Relaxed point defects in LaNiO3 (R-3c)

Each is one defect in a periodic cell, named by the atoms that it adds and removes. Nearby atoms may have rearranged, and its site needn't be the most stable one. Unless it was free, the lattice is the bulk crystal's, which may come from another functional.

One O vacancy (La16Ni16O47, net moment 0.6 μB), relaxed in PBEsol:
79
Lattice="-5.4112 3.1242 8.6277 -5.4112 -3.1242 -8.6277 0 -6.2483 8.6277" pbc="T T T"
La -5.523 -3.124 -5.392
O -4.223 -2.224 -3.429
O -5.21 -4.715 -3.206
O -6.926 -2.556 -3.188
Ni -5.404 -3.121 -2.166
La -5.451 -6.248 -1.078
O -6.618 -4.101 -1.053
O -3.919 -3.651 -1.086
La -8.103 -1.571 -1.091
La -2.691 -1.553 -1.066
O -5.655 -1.533 -1.091
Ni -8.108 -4.674 0.006
Ni -10.815 -0.003 0.009
O -5.21 -7.781 1.049
O -1.515 -0.568 1.031
O -6.884 -5.664 1.095
O -4.185 -5.232 1.071
O -7.899 -3.144 1.054
La -5.421 -3.138 1.077
O -2.428 -3.131 1.065
O -4.211 -1.019 1.094
O -6.96 -0.465 1.149
O -9.634 -0.9 1.272
Ni -2.708 -1.575 2.143
Ni -5.403 -6.243 2.161
Ni -8.11 -1.533 2.181
O -3.859 -6.881 3.154
La -8.117 -4.688 3.243
O -5.666 -4.664 3.233
La -2.706 -4.685 3.228
O -3.923 -2.563 3.23
O -1.217 -2.15 3.211
La -5.327 0 3.235
O -2.853 0 3.235
O -6.629 -7.222 3.26
O -9.271 -2.492 3.317
O -6.656 -2.014 3.268
Ni -8.119 -7.798 4.328
Ni -10.814 -3.129 4.31
Ni -5.417 -3.112 4.313
Ni -8.11 1.533 4.29
O -6.96 0.465 5.322
La -5.392 -6.257 5.394
O -7.839 -6.242 5.405
O -2.488 -6.228 5.417
O -9.596 -4.141 5.399
O -4.184 -4.135 5.378
O -6.888 -3.693 5.397
O -1.473 -3.708 5.376
O -5.105 -1.582 5.411
La -2.684 -1.586 5.408
O -4.211 1.019 5.376
La -8.14 -1.63 5.461
Ni -8.113 -4.696 6.477
Ni -2.697 -4.699 6.465
Ni -5.421 -0.008 6.452
O -1.207 -5.271 7.524
O -6.616 -5.225 7.544
O -8.401 -3.124 7.549
La -5.364 -3.124 7.549
O -2.926 -3.124 7.549
O -3.927 -0.549 7.539
O -9.33 -5.722 7.557
O -3.927 -5.699 7.56
O -6.616 -1.023 7.554
O -5.655 1.533 7.562
Ni -5.421 -6.24 8.646
Ni -8.113 -1.552 8.621
La -8.14 -4.619 9.637
O -5.105 -4.667 9.687
La -2.684 -4.662 9.69
O -6.888 -2.555 9.702
O -4.184 -2.114 9.721
La -5.392 0.009 9.704
Ni -5.417 -3.137 10.786
O -6.656 -4.234 11.831
O -3.923 -3.685 11.869
O -5.666 -1.584 11.865
La -5.421 -3.11 14.021
